Relaxed structures from a DFT study of the reaction O-H* + (O)2AlCl* → (O)3Al* + HCl (later ligand exchange; following O-H* + AlCl3 → O-AlCl2* + HCl and then O-H* + O-AlCl2* → (O)2AlCl* + HCl; the grafted Al is bonded to two O and one OH of the surface) on amorphous SiO2 with 4.1 OH per nm²

They can include metastable forms and reference structures, such as a clean host or a free molecule. Learned potentials proposed many of the starting structures, and made any amorphous part.

A slab (AlClH10O60Si29), relaxed in r2SCAN+rVV10 with the first 34 atoms held:
101
Lattice="12.0481 0 0 -0.1842 12.0409 0 0 0 25" pbc="T T F"
H 6.495 8.504 6
H 1.397 2.37 6.221
H 5.891 4.253 6.189
H 11.44 11.547 6.236
O 0.269 11.59 6.618
O 0.771 2.226 6.933
O 8.161 3.645 7.092
H 10.634 4.226 7.212
Si 6.606 3.958 7.436
Si 6.571 8.685 7.449
Si 0.771 0.764 7.654
O 7.192 10.182 7.744
H 2.94 4.14 7.884
Si 9.444 3.98 8.027
O 5.941 2.668 8.148
O 7.549 7.546 8.092
O 5.076 8.57 8.086
O 2.237 0.405 8.21
O 6.488 5.182 8.481
O 9.145 0.083 8.704
O 11.695 0.874 8.784
O 9.067 5.368 8.81
O 3.884 10.753 8.875
O 9.703 2.679 8.951
Si 7.654 6.183 8.968
Si 7.948 10.878 9
Si 3.326 0.06 9.346
Si 10.2 1.178 9.301
Si 4.285 9.267 9.312
O 8.806 9.659 9.647
O 2.968 8.441 9.835
O 6.863 11.426 10.101
O 5.329 9.28 10.562
O 2.308 11.819 10.685
Si 3.027 4.304 9.317
O 3.063 5.9 9.421
O 4.464 1.162 9.65
Si 5.348 2.511 9.652
O 4.383 3.746 9.99
O 1.81 3.602 10.121
O 7.331 6.44 10.526
Si 2.86 7.011 10.544
O 6.52 2.59 10.762
O 10.335 1.128 10.9
O 1.392 6.754 11.181
Si 9.128 9.497 11.256
O 11.713 3.342 11.456
Si 1.285 3.331 11.629
O 4.126 7.022 11.571
O 8.979 3.23 11.688
O 10.536 10.133 11.683
Si 7.042 11.528 11.708
Si 10.412 2.468 11.813
O 8.989 7.977 11.758
Si 4.979 8.377 11.918
Si 7.572 2.454 11.974
Si 7.687 7.026 11.984
Si 1.977 0.284 12.129
O 7.954 0.879 12.06
O 8.038 10.329 12.125
O 1.906 1.923 12.187
O 0.288 11.823 12.375
O 6.404 7.891 12.531
O 1.691 4.586 12.6
Si 1.142 6.132 12.662
O 5.769 11.413 12.693
O 4.015 9.241 12.881
O 8.042 5.871 13.043
Si 11.35 10.706 12.958
O 11.678 6.138 13.235
O 2.698 11.578 13.248
O 10.662 1.988 13.321
O 7.004 2.847 13.432
O 1.887 7.245 13.597
O 0.068 9.422 13.556
Si 3.335 10.252 13.957
H 7.722 10.169 14.149
O 10.43 11.503 14.1
Si 10.151 0.985 14.443
Si 1.08 8.44 14.383
Si 5.867 11.38 14.355
Si 8.578 5.563 14.554
O 8.62 1.171 14.834
Si 7.201 2.022 14.842
O 9.21 4.1 14.806
Si 11.327 6.318 14.848
O 7.114 10.472 14.83
O 6.099 0.846 14.895
O 9.737 6.661 14.908
O 2.248 9.451 14.867
O 4.501 10.752 14.936
O 0.128 7.612 15.407
H 6.688 6.376 15.528
O 11.676 4.949 15.61
O 7.325 5.662 15.593
O 10.959 1.806 15.714
Al 10.502 3.721 15.921
O 6.955 2.913 16.14
H 7.072 3.874 16.112
H 10.866 1.467 16.619
Cl 10.033 3.482 17.968

A slab (AlH9O60Si29), relaxed in r2SCAN+rVV10 with the first 34 atoms held:
99
Lattice="12.0481 0 0 -0.1842 12.0409 0 0 0 25" pbc="T T F"
H 6.495 8.504 6
H 1.397 2.37 6.221
H 5.891 4.253 6.189
H 11.44 11.547 6.236
O 0.269 11.59 6.618
O 0.771 2.226 6.933
O 8.161 3.645 7.092
H 10.634 4.226 7.212
Si 6.606 3.958 7.436
Si 6.571 8.685 7.449
Si 0.771 0.764 7.654
O 7.192 10.182 7.744
H 2.94 4.14 7.884
Si 9.444 3.98 8.027
O 5.941 2.668 8.148
O 7.549 7.546 8.092
O 5.076 8.57 8.086
O 2.237 0.405 8.21
O 6.488 5.182 8.481
O 9.145 0.083 8.704
O 11.695 0.874 8.784
O 9.067 5.368 8.81
O 3.884 10.753 8.875
O 9.703 2.679 8.951
Si 7.654 6.183 8.968
Si 7.948 10.878 9
Si 3.326 0.06 9.346
Si 10.2 1.178 9.301
Si 4.285 9.267 9.312
O 8.806 9.659 9.647
O 2.968 8.441 9.835
O 6.863 11.426 10.101
O 5.329 9.28 10.562
O 2.308 11.819 10.685
Si 3.025 4.303 9.31
O 3.092 5.899 9.394
O 4.466 1.159 9.649
Si 5.345 2.512 9.65
O 4.368 3.736 9.994
O 1.795 3.612 10.109
O 7.328 6.446 10.524
Si 2.877 7.002 10.521
O 6.515 2.619 10.756
O 10.349 1.135 10.913
O 1.398 6.731 11.123
Si 9.14 9.5 11.253
O 11.706 3.344 11.475
Si 1.284 3.326 11.618
O 4.129 7.015 11.56
O 8.97 3.235 11.693
O 10.567 10.109 11.662
Si 7.053 11.523 11.711
Si 10.399 2.473 11.823
O 8.989 7.98 11.753
Si 4.972 8.377 11.913
O 7.953 0.889 12.01
Si 7.557 2.454 11.97
Si 7.677 7.046 11.979
Si 1.98 0.275 12.133
O 8.075 10.352 12.124
O 1.897 1.918 12.18
O 0.297 11.805 12.377
O 6.395 7.904 12.526
O 1.682 4.583 12.588
Si 1.138 6.132 12.604
O 5.793 11.401 12.712
O 3.994 9.236 12.863
O 8.019 5.898 13.046
Si 11.356 10.684 12.953
O 11.657 6.165 13.135
O 2.699 11.572 13.255
O 10.65 2.091 13.397
O 6.975 2.812 13.43
O 1.884 7.236 13.542
O 0.045 9.392 13.578
Si 3.324 10.233 13.956
O 10.434 11.495 14.065
Si 1.076 8.402 14.368
Si 5.861 11.354 14.377
Si 8.585 5.532 14.525
H 7.912 10.456 14.465
Si 10.181 0.947 14.55
O 9.203 4.056 14.636
O 8.586 1.047 14.708
Si 7.218 1.96 14.823
Si 11.345 6.246 14.764
O 6.073 0.825 14.909
O 9.768 6.588 14.913
O 2.239 9.417 14.857
O 7.053 10.394 14.89
O 4.494 10.712 14.937
Al 10.739 3.394 15.066
O 11.725 4.781 15.344
O 0.159 7.504 15.378
O 7.369 5.585 15.608
H 6.722 6.292 15.58
O 10.875 1.784 15.745
O 7.092 2.849 16.142
H 7.145 3.814 16.086

A slab (AlH9O60Si29), relaxed in r2SCAN+rVV10 with the first 34 atoms held:
99
Lattice="12.0481 0 0 -0.1842 12.0409 0 0 0 25" pbc="T T F"
H 6.495 8.504 6
H 1.397 2.37 6.221
H 5.891 4.253 6.189
H 11.44 11.547 6.236
O 0.269 11.59 6.618
O 0.771 2.226 6.933
O 8.161 3.645 7.092
H 10.634 4.226 7.212
Si 6.606 3.958 7.436
Si 6.571 8.685 7.449
Si 0.771 0.764 7.654
O 7.192 10.182 7.744
H 2.94 4.14 7.884
Si 9.444 3.98 8.027
O 5.941 2.668 8.148
O 7.549 7.546 8.092
O 5.076 8.57 8.086
O 2.237 0.405 8.21
O 6.488 5.182 8.481
O 9.145 0.083 8.704
O 11.695 0.874 8.784
O 9.067 5.368 8.81
O 3.884 10.753 8.875
O 9.703 2.679 8.951
Si 7.654 6.183 8.968
Si 7.948 10.878 9
Si 3.326 0.06 9.346
Si 10.2 1.178 9.301
Si 4.285 9.267 9.312
O 8.806 9.659 9.647
O 2.968 8.441 9.835
O 6.863 11.426 10.101
O 5.329 9.28 10.562
O 2.308 11.819 10.685
Si 3.025 4.304 9.31
O 3.095 5.9 9.393
Si 5.344 2.513 9.65
O 4.466 1.159 9.65
O 4.368 3.736 9.993
O 1.795 3.612 10.108
O 7.324 6.448 10.521
Si 2.877 7.002 10.52
O 6.509 2.62 10.762
O 10.348 1.139 10.913
O 1.398 6.729 11.119
Si 9.13 9.496 11.255
O 11.705 3.345 11.47
Si 1.283 3.327 11.617
O 4.128 7.016 11.562
O 8.967 3.239 11.691
O 10.552 10.114 11.667
Si 7.049 11.528 11.708
Si 10.397 2.48 11.822
O 8.983 7.978 11.756
Si 4.976 8.374 11.915
O 7.956 0.89 12.003
Si 7.557 2.456 11.97
Si 7.678 7.03 11.983
Si 1.975 0.276 12.128
O 8.059 10.346 12.13
O 1.896 1.919 12.18
O 0.29 11.808 12.358
O 6.399 7.9 12.528
O 1.681 4.583 12.588
Si 1.134 6.131 12.6
O 5.785 11.421 12.709
O 4.005 9.239 12.87
Si 11.358 10.687 12.947
O 8.027 5.872 13.03
O 11.652 6.168 13.121
O 2.685 11.566 13.254
O 10.639 2.109 13.4
O 6.979 2.798 13.438
O 1.882 7.233 13.538
O 0.054 9.395 13.563
Si 3.315 10.23 13.955
O 10.457 11.504 14.07
H 7.821 10.324 14.311
Si 1.07 8.397 14.362
Si 5.844 11.361 14.37
Si 10.192 0.952 14.546
Si 8.526 5.554 14.557
O 8.594 1.033 14.685
O 9.132 4.068 14.69
Si 11.32 6.251 14.746
Si 7.24 1.939 14.815
O 6.063 0.831 14.922
O 9.75 6.596 14.894
O 2.235 9.41 14.858
O 7.045 10.407 14.873
O 4.474 10.733 14.94
Al 10.677 3.416 15.086
O 11.692 4.785 15.333
O 0.143 7.505 15.364
O 7.302 5.775 15.587
H 6.844 6.618 15.561
O 10.854 1.799 15.751
O 7.204 2.836 16.149
H 6.452 2.71 16.731

A slab (AlH9O60Si29), relaxed in r2SCAN+rVV10 with the first 34 atoms held:
99
Lattice="12.0481 0 0 -0.1842 12.0409 0 0 0 25" pbc="T T F"
H 6.495 8.504 6
H 1.397 2.37 6.221
H 5.891 4.253 6.189
H 11.44 11.547 6.236
O 0.269 11.59 6.618
O 0.771 2.226 6.933
O 8.161 3.645 7.092
H 10.634 4.226 7.212
Si 6.606 3.958 7.436
Si 6.571 8.685 7.449
Si 0.771 0.764 7.654
O 7.192 10.182 7.744
H 2.94 4.14 7.884
Si 9.444 3.98 8.027
O 5.941 2.668 8.148
O 7.549 7.546 8.092
O 5.076 8.57 8.086
O 2.237 0.405 8.21
O 6.488 5.182 8.481
O 9.145 0.083 8.704
O 11.695 0.874 8.784
O 9.067 5.368 8.81
O 3.884 10.753 8.875
O 9.703 2.679 8.951
Si 7.654 6.183 8.968
Si 7.948 10.878 9
Si 3.326 0.06 9.346
Si 10.2 1.178 9.301
Si 4.285 9.267 9.312
O 8.806 9.659 9.647
O 2.968 8.441 9.835
O 6.863 11.426 10.101
O 5.329 9.28 10.562
O 2.308 11.819 10.685
Si 3.025 4.303 9.31
O 3.091 5.899 9.393
Si 5.345 2.512 9.65
O 4.465 1.16 9.65
O 4.369 3.737 9.993
O 1.796 3.61 10.109
O 7.328 6.445 10.524
Si 2.877 7.002 10.52
O 6.514 2.619 10.757
O 10.35 1.136 10.913
O 1.398 6.731 11.123
Si 9.14 9.501 11.253
O 11.706 3.345 11.476
Si 1.285 3.326 11.618
O 4.13 7.013 11.559
O 8.97 3.235 11.692
O 10.569 10.107 11.662
Si 7.054 11.521 11.712
Si 10.399 2.475 11.822
O 8.99 7.98 11.751
Si 4.973 8.376 11.912
O 7.952 0.888 12.011
Si 7.558 2.454 11.97
Si 7.679 7.047 11.979
Si 1.981 0.274 12.133
O 8.077 10.353 12.122
O 1.897 1.917 12.181
O 0.298 11.804 12.381
O 6.395 7.903 12.525
O 1.683 4.583 12.588
Si 1.139 6.132 12.604
O 5.795 11.399 12.714
O 3.993 9.234 12.862
O 8.021 5.899 13.047
Si 11.355 10.682 12.953
O 11.658 6.166 13.135
O 2.702 11.572 13.255
O 10.65 2.093 13.398
O 6.98 2.813 13.431
O 1.885 7.235 13.543
O 0.044 9.39 13.58
Si 3.326 10.232 13.954
O 10.432 11.494 14.065
Si 1.077 8.401 14.369
Si 5.861 11.356 14.379
Si 10.182 0.948 14.549
Si 8.587 5.531 14.525
O 9.206 4.055 14.635
H 7.94 10.543 14.568
O 8.586 1.041 14.709
Si 7.22 1.96 14.823
Si 11.347 6.245 14.764
O 6.072 0.829 14.906
O 9.771 6.586 14.916
O 2.239 9.417 14.856
O 7.052 10.399 14.901
O 4.497 10.707 14.936
Al 10.742 3.393 15.06
O 11.728 4.779 15.342
O 0.161 7.503 15.379
O 7.371 5.582 15.609
H 6.724 6.289 15.581
O 10.877 1.783 15.744
O 7.098 2.846 16.143
H 7.151 3.812 16.088

A slab (AlH9O60Si29), relaxed in r2SCAN+rVV10 with the first 34 atoms held:
99
Lattice="12.0481 0 0 -0.1842 12.0409 0 0 0 25" pbc="T T F"
H 6.495 8.504 6
H 1.397 2.37 6.221
H 5.891 4.253 6.189
H 11.44 11.547 6.236
O 0.269 11.59 6.618
O 0.771 2.226 6.933
O 8.161 3.645 7.092
H 10.634 4.226 7.212
Si 6.606 3.958 7.436
Si 6.571 8.685 7.449
Si 0.771 0.764 7.654
O 7.192 10.182 7.744
H 2.94 4.14 7.884
Si 9.444 3.98 8.027
O 5.941 2.668 8.148
O 7.549 7.546 8.092
O 5.076 8.57 8.086
O 2.237 0.405 8.21
O 6.488 5.182 8.481
O 9.145 0.083 8.704
O 11.695 0.874 8.784
O 9.067 5.368 8.81
O 3.884 10.753 8.875
O 9.703 2.679 8.951
Si 7.654 6.183 8.968
Si 7.948 10.878 9
Si 3.326 0.06 9.346
Si 10.2 1.178 9.301
Si 4.285 9.267 9.312
O 8.806 9.659 9.647
O 2.968 8.441 9.835
O 6.863 11.426 10.101
O 5.329 9.28 10.562
O 2.308 11.819 10.685
Si 3.03 4.305 9.31
O 3.101 5.901 9.396
Si 5.345 2.511 9.648
O 4.466 1.159 9.65
O 4.373 3.736 9.995
O 1.801 3.614 10.11
O 7.327 6.444 10.522
Si 2.879 7.003 10.523
O 6.517 2.609 10.753
O 10.347 1.133 10.912
O 1.398 6.728 11.12
Si 9.127 9.491 11.255
O 11.707 3.343 11.462
Si 1.284 3.328 11.616
O 4.129 7.019 11.565
O 8.973 3.231 11.691
O 10.541 10.121 11.671
Si 7.046 11.525 11.71
Si 10.404 2.473 11.82
O 8.988 7.973 11.755
Si 4.98 8.374 11.918
O 7.957 0.883 12.019
Si 7.564 2.451 11.961
Si 7.682 7.026 11.986
Si 1.972 0.275 12.128
O 8.042 10.329 12.127
O 1.894 1.919 12.181
O 0.285 11.81 12.356
O 6.407 7.906 12.521
O 1.673 4.584 12.591
Si 1.128 6.133 12.601
O 5.779 11.428 12.709
O 4.013 9.244 12.874
Si 11.352 10.69 12.949
O 8.038 5.869 13.03
O 11.644 6.174 13.12
O 2.681 11.566 13.252
O 10.661 2.096 13.394
O 6.973 2.81 13.423
O 1.876 7.236 13.539
O 0.051 9.399 13.562
Si 3.317 10.233 13.957
O 10.452 11.505 14.072
H 7.671 10.091 14.193
Si 1.067 8.402 14.363
Si 5.85 11.366 14.369
Si 8.538 5.518 14.548
Si 10.204 0.953 14.552
O 9.174 4.033 14.643
O 8.609 1.086 14.72
Si 11.316 6.252 14.748
Si 7.238 1.957 14.793
O 6.085 0.833 14.941
O 9.742 6.573 14.909
O 2.235 9.413 14.857
O 7.091 10.468 14.861
O 4.473 10.753 14.938
Al 10.726 3.405 15.054
O 11.714 4.788 15.326
O 0.134 7.512 15.363
O 7.305 5.702 15.566
O 10.893 1.796 15.745
H 7.021 4.867 15.961
O 7.081 2.922 16.098
H 6.532 2.538 16.787
